Relaxed structures: Cmcm CrB(010) on F-43m ZnSe(110)

8 cells of CrB(010) on 3 of ZnSe(110), with [001] along [001]; the film is strained by +3.1% and −2.6% in the plane and −0.1% along its normal. The learned potential PET-MAD placed the film on the substrate, for up to three pairs of terminations. DFT then relaxed up to 6 Å on each side of the interface, with the rest of the substrate held and the rest of the film rigid, and the same atoms of each slab alone.

The interface (48 B, 48 Cr, 30 Se and 30 Zn atoms), relaxed in r2SCAN+rVV10:
156
Lattice="0 5.6447 0 -11.9743 0 0 0 0 43.2" pbc="T T F"
Se -7.986 4.357 6.623
Se -3.995 4.357 6.623
Se -0.003 4.357 6.623
Zn -9.983 3.236 7.256
Zn -5.992 3.236 7.256
Zn -2 3.236 7.256
Zn -7.982 5.633 8.692
Zn -3.991 5.633 8.692
Zn 0.001 5.633 8.692
Se -9.979 1.408 8.793
Se -5.988 1.408 8.793
Se -1.996 1.408 8.793
Se -7.982 4.252 10.748
Se -3.991 4.252 10.748
Se 0 4.252 10.748
Zn -9.977 2.833 10.792
Zn -5.986 2.833 10.792
Zn -1.994 2.833 10.792
Zn -7.983 0 12.761
Zn -3.991 0 12.761
Zn 0 0 12.761
Se -9.979 1.411 12.761
Se -5.987 1.411 12.761
Se -1.996 1.411 12.761
Zn -9.979 2.822 14.757
Zn -5.987 2.822 14.757
Zn -1.996 2.822 14.757
Se -7.983 4.234 14.757
Se -3.991 4.234 14.757
Se 0 4.234 14.757
Zn -7.983 0 16.753
Zn -3.991 0 16.753
Zn 0 0 16.753
Se -9.979 1.411 16.753
Se -5.987 1.411 16.753
Se -1.996 1.411 16.753
Zn -9.979 2.822 18.749
Zn -5.987 2.822 18.749
Zn -1.996 2.822 18.749
Se -7.983 4.234 18.749
Se -3.991 4.234 18.749
Se 0 4.234 18.749
Zn -3.991 0.043 20.707
Se -6.013 1.364 20.677
Se -1.968 1.364 20.677
Se -9.978 1.434 20.802
Zn -11.943 5.622 20.782
Zn -8.013 5.622 20.782
Zn -5.995 2.844 22.552
Zn -1.984 2.843 22.553
Se -3.99 4.251 22.641
Zn -9.977 2.824 22.835
Se -7.953 4.253 22.828
Se -0.027 4.253 22.828
Se -5.493 1.74 24.701
Se -2.488 1.74 24.701
Zn -3.991 4.634 25.044
Se -9.977 1.783 25.079
Zn -7.108 4.65 25.099
Zn -0.873 4.649 25.099
Cr -5.53 0.4 26.703
Cr -2.45 0.4 26.703
Cr -5.521 3.121 26.698
Cr -2.459 3.121 26.698
Cr -11.398 0.411 26.803
Cr -8.557 0.411 26.803
Cr -11.397 3.124 26.805
Cr -8.558 3.124 26.805
B -3.99 4.585 27.234
B -7.027 1.766 27.295
B -3.99 1.762 27.294
B -0.953 1.766 27.295
B -9.977 4.59 27.31
B -7.041 4.584 27.263
B -0.939 4.584 27.263
B -9.977 1.766 27.505
B -6.989 0.347 28.295
B -3.99 0.345 28.279
B -0.992 0.347 28.295
B -6.984 3.182 28.297
B -3.99 3.182 28.275
B -0.996 3.182 28.297
B -9.977 0.33 28.401
B -9.977 3.203 28.4
Cr -5.49 1.764 28.94
Cr -2.491 1.764 28.94
Cr -5.49 4.588 28.924
Cr -2.491 4.588 28.924
Cr -11.517 1.766 28.992
Cr -8.438 1.766 28.993
Cr -11.494 4.588 28.981
Cr -8.461 4.588 28.982
Cr -9.977 0.352 30.604
Cr -6.974 0.351 30.58
Cr -3.99 0.353 30.567
Cr -1.007 0.351 30.58
Cr -9.977 3.178 30.603
Cr -6.974 3.178 30.58
Cr -3.99 3.176 30.565
Cr -1.006 3.178 30.58
B -11.474 1.765 31.194
B -8.481 1.765 31.194
B -5.487 1.765 31.194
B -2.494 1.765 31.194
B -11.474 4.587 31.194
B -8.481 4.587 31.194
B -5.487 4.587 31.194
B -2.494 4.587 31.194
B -11.474 0.354 32.225
B -8.481 0.354 32.225
B -5.487 0.354 32.225
B -2.494 0.354 32.225
B -11.474 3.176 32.225
B -8.481 3.176 32.225
B -5.487 3.176 32.225
B -2.494 3.176 32.225
Cr -9.975 1.766 32.827
Cr -6.981 1.766 32.827
Cr -3.988 1.766 32.827
Cr -0.994 1.766 32.827
Cr -9.975 4.588 32.827
Cr -6.981 4.588 32.827
Cr -3.988 4.588 32.827
Cr -0.994 4.588 32.827
Cr -11.473 0.354 34.446
Cr -8.479 0.354 34.446
Cr -5.486 0.354 34.446
Cr -2.492 0.354 34.446
Cr -11.473 3.177 34.446
Cr -8.479 3.177 34.446
Cr -5.486 3.177 34.446
Cr -2.492 3.177 34.446
B -9.978 1.766 35.075
B -6.984 1.766 35.075
B -3.991 1.766 35.075
B -0.997 1.766 35.075
B -9.978 4.588 35.075
B -6.984 4.588 35.075
B -3.991 4.588 35.075
B -0.997 4.588 35.075
B -9.976 0.354 36.18
B -6.983 0.354 36.18
B -3.989 0.354 36.18
B -0.996 0.354 36.18
B -9.976 3.177 36.18
B -6.983 3.177 36.18
B -3.989 3.177 36.18
B -0.996 3.177 36.18
Cr -11.474 1.766 36.581
Cr -8.48 1.766 36.581
Cr -5.487 1.766 36.581
Cr -2.493 1.766 36.581
Cr -11.474 4.588 36.581
Cr -8.48 4.588 36.581
Cr -5.487 4.588 36.581
Cr -2.493 4.588 36.581

The strained slab of Cmcm CrB(010) alone (48 B and 48 Cr atoms), relaxed in r2SCAN+rVV10:
96
Lattice="0 5.6447 0 -11.9743 0 0 0 0 23.04" pbc="T T F"
Cr -11.475 0.359 6.661
Cr -8.481 0.359 6.661
Cr -5.488 0.359 6.661
Cr -2.494 0.359 6.661
Cr -11.475 3.182 6.661
Cr -8.481 3.182 6.661
Cr -5.488 3.182 6.66
Cr -2.494 3.182 6.661
B -9.978 1.77 7.017
B -6.984 1.77 7.018
B -3.991 1.77 7.017
B -0.997 1.77 7.018
B -9.978 4.593 7.017
B -6.984 4.593 7.018
B -3.991 4.593 7.016
B -0.997 4.593 7.016
B -9.978 0.359 8.13
B -6.984 0.359 8.13
B -3.991 0.359 8.13
B -0.997 0.359 8.13
B -9.978 3.182 8.13
B -6.984 3.182 8.13
B -3.991 3.182 8.13
B -0.997 3.182 8.13
Cr -11.475 1.77 8.785
Cr -8.481 1.77 8.785
Cr -5.488 1.77 8.785
Cr -2.494 1.77 8.785
Cr -11.475 4.593 8.785
Cr -8.481 4.593 8.785
Cr -5.488 4.593 8.785
Cr -2.494 4.593 8.785
Cr -9.978 0.359 10.396
Cr -6.984 0.359 10.396
Cr -3.991 0.359 10.396
Cr -0.997 0.359 10.396
Cr -9.978 3.182 10.396
Cr -6.984 3.182 10.396
Cr -3.991 3.182 10.396
Cr -0.997 3.182 10.396
B -11.475 1.77 11.007
B -8.481 1.77 11.007
B -5.488 1.77 11.007
B -2.494 1.77 11.007
B -11.475 4.593 11.007
B -8.481 4.593 11.007
B -5.488 4.593 11.007
B -2.494 4.593 11.007
B -11.475 0.359 12.038
B -8.482 0.359 12.038
B -5.488 0.359 12.038
B -2.494 0.359 12.038
B -11.475 3.182 12.038
B -8.482 3.182 12.038
B -5.488 3.182 12.038
B -2.494 3.182 12.038
Cr -9.976 1.771 12.64
Cr -6.982 1.771 12.64
Cr -3.989 1.771 12.64
Cr -0.995 1.771 12.64
Cr -9.976 4.593 12.64
Cr -6.982 4.593 12.64
Cr -3.989 4.593 12.64
Cr -0.995 4.593 12.64
Cr -11.473 0.36 14.259
Cr -8.48 0.36 14.259
Cr -5.486 0.36 14.259
Cr -2.493 0.36 14.259
Cr -11.473 3.182 14.259
Cr -8.48 3.182 14.259
Cr -5.486 3.182 14.259
Cr -2.493 3.182 14.259
B -9.979 1.771 14.888
B -6.985 1.771 14.888
B -3.991 1.771 14.888
B -0.998 1.771 14.888
B -9.979 4.593 14.888
B -6.985 4.593 14.888
B -3.991 4.593 14.888
B -0.998 4.593 14.888
B -9.977 0.36 15.993
B -6.983 0.36 15.993
B -3.99 0.36 15.993
B -0.996 0.36 15.993
B -9.977 3.182 15.993
B -6.983 3.182 15.993
B -3.99 3.182 15.993
B -0.996 3.182 15.993
Cr -11.474 1.771 16.394
Cr -8.481 1.771 16.394
Cr -5.487 1.771 16.394
Cr -2.494 1.771 16.394
Cr -11.474 4.593 16.394
Cr -8.481 4.593 16.394
Cr -5.487 4.593 16.394
Cr -2.494 4.593 16.394

The interface (48 B, 48 Cr, 30 Se and 30 Zn atoms), relaxed in r2SCAN+rVV10:
156
Lattice="0 5.6447 0 -11.9743 0 0 0 0 44.8" pbc="T T F"
Se -7.986 4.357 7.23
Se -3.995 4.357 7.23
Se -0.003 4.357 7.23
Zn -9.983 3.236 7.862
Zn -5.992 3.236 7.862
Zn -2 3.236 7.862
Zn -7.982 5.633 9.299
Zn -3.991 5.633 9.299
Zn 0.001 5.633 9.299
Se -9.979 1.408 9.4
Se -5.988 1.408 9.4
Se -1.996 1.408 9.4
Zn -9.977 2.833 11.398
Zn -5.986 2.833 11.398
Zn -1.994 2.833 11.398
Se -7.982 4.252 11.355
Se -3.991 4.252 11.355
Se 0 4.252 11.355
Zn -7.983 0 13.368
Zn -3.991 0 13.368
Zn 0 0 13.368
Se -9.979 1.411 13.368
Se -5.987 1.411 13.368
Se -1.996 1.411 13.368
Zn -9.979 2.822 15.364
Zn -5.987 2.822 15.364
Zn -1.996 2.822 15.364
Se -7.983 4.234 15.364
Se -3.991 4.234 15.364
Se 0 4.234 15.364
Zn -7.983 0 17.359
Zn -3.991 0 17.359
Zn 0 0 17.359
Se -9.979 1.411 17.359
Se -5.987 1.411 17.359
Se -1.996 1.411 17.359
Zn -9.979 2.822 19.355
Zn -5.987 2.822 19.355
Zn -1.996 2.822 19.355
Se -7.983 4.234 19.355
Se -3.991 4.234 19.355
Se 0 4.234 19.355
Se -9.978 1.361 21.285
Se -1.995 1.362 21.286
Se -5.986 1.394 21.384
Zn -7.986 5.635 21.358
Zn -3.987 5.635 21.358
Zn 0 5.616 21.363
Zn -9.987 2.763 23.25
Zn -1.983 2.761 23.253
Zn -5.986 2.878 23.305
Se -11.973 4.143 23.285
Se -8.003 4.198 23.346
Se -3.967 4.196 23.345
Se -10.081 1.308 25.163
Se -1.887 1.304 25.164
Zn -11.969 5.354 25.403
Zn -8.502 5.039 25.556
Zn -3.48 5.043 25.554
Se -5.985 1.987 25.738
B -5.984 3.45 27.233
B -5.984 0.505 27.265
B -11.972 3.372 27.309
B -8.949 3.402 27.318
B -3.02 3.402 27.319
B -11.972 0.559 27.449
B -8.927 0.58 27.386
B -3.041 0.58 27.384
Cr -10.424 1.97 27.658
Cr -1.545 1.969 27.658
Cr -7.46 1.99 27.824
Cr -4.508 1.99 27.824
Cr -10.501 4.773 27.767
Cr -7.5 4.808 27.821
Cr -4.468 4.808 27.821
Cr -1.468 4.773 27.769
Cr -11.972 3.368 29.449
Cr -11.971 0.587 29.489
Cr -8.974 0.587 29.483
Cr -5.984 0.579 29.464
Cr -2.995 0.587 29.483
Cr -8.974 3.366 29.46
Cr -5.984 3.378 29.454
Cr -2.995 3.366 29.46
B -10.473 1.977 30.027
B -1.495 1.977 30.027
B -10.478 4.797 30.021
B -7.485 4.798 30.038
B -4.484 4.798 30.038
B -1.49 4.797 30.022
B -7.479 1.978 30.059
B -4.489 1.978 30.059
B -10.477 0.566 31.077
B -7.482 0.56 31.087
B -4.487 0.56 31.087
B -1.492 0.566 31.077
B -10.479 3.387 31.069
B -7.482 3.391 31.083
B -4.487 3.392 31.083
B -1.489 3.387 31.069
Cr -11.971 1.98 31.697
Cr -8.978 1.979 31.7
Cr -5.984 1.977 31.693
Cr -2.991 1.979 31.7
Cr -11.971 4.796 31.687
Cr -8.986 4.797 31.688
Cr -5.984 4.797 31.692
Cr -2.983 4.797 31.688
Cr -10.475 0.565 33.324
Cr -7.481 0.565 33.324
Cr -4.487 0.565 33.324
Cr -1.494 0.565 33.324
Cr -10.475 3.387 33.324
Cr -7.481 3.387 33.324
Cr -4.487 3.387 33.324
Cr -1.494 3.387 33.324
B -11.972 1.976 33.926
B -8.978 1.976 33.926
B -5.984 1.976 33.926
B -2.991 1.976 33.926
B -11.972 4.798 33.926
B -8.978 4.798 33.926
B -5.984 4.798 33.926
B -2.991 4.798 33.926
B -11.972 0.564 34.995
B -8.978 0.564 34.995
B -5.985 0.564 34.995
B -2.991 0.564 34.995
B -11.972 3.387 34.995
B -8.978 3.387 34.995
B -5.985 3.387 34.995
B -2.991 3.387 34.995
Cr -10.473 1.976 35.531
Cr -7.48 1.976 35.531
Cr -4.486 1.976 35.531
Cr -1.493 1.976 35.531
Cr -10.473 4.798 35.531
Cr -7.48 4.798 35.531
Cr -4.486 4.798 35.531
Cr -1.493 4.798 35.531
Cr -11.971 0.566 37.265
Cr -8.978 0.566 37.265
Cr -5.984 0.566 37.265
Cr -2.991 0.566 37.265
Cr -11.971 3.388 37.265
Cr -8.978 3.388 37.265
Cr -5.984 3.388 37.265
Cr -2.991 3.388 37.265
B -10.474 1.976 37.61
B -7.481 1.976 37.61
B -4.487 1.976 37.61
B -1.494 1.976 37.61
B -10.474 4.799 37.61
B -7.481 4.799 37.61
B -4.487 4.799 37.61
B -1.494 4.799 37.61

The strained slab of Cmcm CrB(010) alone (48 B and 48 Cr atoms), relaxed in r2SCAN+rVV10:
96
Lattice="0 5.6447 0 -11.9743 0 0 0 0 24" pbc="T T F"
B -11.97 0.524 6.856
B -8.977 0.524 6.855
B -5.983 0.524 6.856
B -2.99 0.524 6.855
B -11.97 3.346 6.856
B -8.977 3.346 6.856
B -5.983 3.346 6.856
B -2.99 3.346 6.856
Cr -10.473 1.935 7.261
Cr -7.48 1.935 7.261
Cr -4.486 1.935 7.261
Cr -1.493 1.935 7.261
Cr -10.473 4.757 7.261
Cr -7.48 4.757 7.261
Cr -4.486 4.757 7.261
Cr -1.493 4.757 7.261
Cr -11.97 0.523 8.96
Cr -8.976 0.523 8.96
Cr -5.982 0.523 8.96
Cr -2.989 0.523 8.96
Cr -11.97 3.346 8.96
Cr -8.976 3.346 8.96
Cr -5.982 3.346 8.96
Cr -2.989 3.346 8.96
B -10.473 1.935 9.529
B -7.479 1.935 9.529
B -4.486 1.935 9.529
B -1.492 1.935 9.529
B -10.473 4.757 9.529
B -7.479 4.757 9.529
B -4.486 4.757 9.529
B -1.492 4.757 9.529
B -10.473 0.524 10.575
B -7.479 0.524 10.575
B -4.486 0.524 10.575
B -1.492 0.524 10.575
B -10.473 3.346 10.575
B -7.479 3.346 10.575
B -4.486 3.346 10.575
B -1.492 3.346 10.575
Cr -11.97 1.935 11.183
Cr -8.976 1.935 11.183
Cr -5.983 1.935 11.183
Cr -2.989 1.935 11.183
Cr -11.97 4.757 11.183
Cr -8.976 4.757 11.183
Cr -5.983 4.757 11.183
Cr -2.989 4.757 11.183
Cr -10.473 0.523 12.815
Cr -7.479 0.523 12.815
Cr -4.486 0.523 12.815
Cr -1.492 0.523 12.815
Cr -10.473 3.346 12.815
Cr -7.479 3.346 12.815
Cr -4.486 3.346 12.815
Cr -1.492 3.346 12.815
B -11.97 1.935 13.417
B -8.976 1.935 13.417
B -5.983 1.935 13.417
B -2.989 1.935 13.417
B -11.97 4.757 13.417
B -8.976 4.757 13.417
B -5.983 4.757 13.417
B -2.989 4.757 13.417
B -11.97 0.523 14.487
B -8.976 0.523 14.487
B -5.983 0.523 14.487
B -2.989 0.523 14.487
B -11.97 3.346 14.487
B -8.976 3.346 14.487
B -5.983 3.346 14.487
B -2.989 3.346 14.487
Cr -10.472 1.934 15.022
Cr -7.478 1.934 15.022
Cr -4.485 1.934 15.022
Cr -1.491 1.934 15.022
Cr -10.472 4.757 15.022
Cr -7.478 4.757 15.022
Cr -4.485 4.757 15.022
Cr -1.491 4.757 15.022
Cr -11.97 0.524 16.756
Cr -8.976 0.524 16.756
Cr -5.983 0.524 16.756
Cr -2.989 0.524 16.756
Cr -11.97 3.347 16.756
Cr -8.976 3.347 16.756
Cr -5.983 3.347 16.756
Cr -2.989 3.347 16.756
B -10.473 1.935 17.101
B -7.479 1.935 17.101
B -4.485 1.935 17.101
B -1.492 1.935 17.101
B -10.473 4.757 17.101
B -7.479 4.757 17.101
B -4.485 4.757 17.101
B -1.492 4.757 17.101
